Relaxed point defects in AgInTe2 (I-42d)

Each is one defect in a periodic cell, named by the atoms that it adds and removes. Nearby atoms may have rearranged, and its site needn't be the most stable one. Unless it was free, the lattice is the bulk crystal's, which may come from another functional.

One interstitial H atom (Ag2HIn2Te4), relaxed in r2SCAN+rVV10 with the lattice free:
9
Lattice="-6.4509 0.0899 -0.2399 2.943 3.188 -6.1274 -12.2468 -12.7855 11.9998" pbc="T T T"
Ag -0.231 -0.073 -0.349
In -3.619 -2.954 0.133
Te -7.884 -1.703 1.215
H -4.803 -2.108 1.478
Ag -5.797 -3.039 2.644
Te -7.677 -4.558 4.145
Te -11.098 -7.77 4.39
Te -14.142 -8.389 7.131
In -12.247 -9.588 8.858
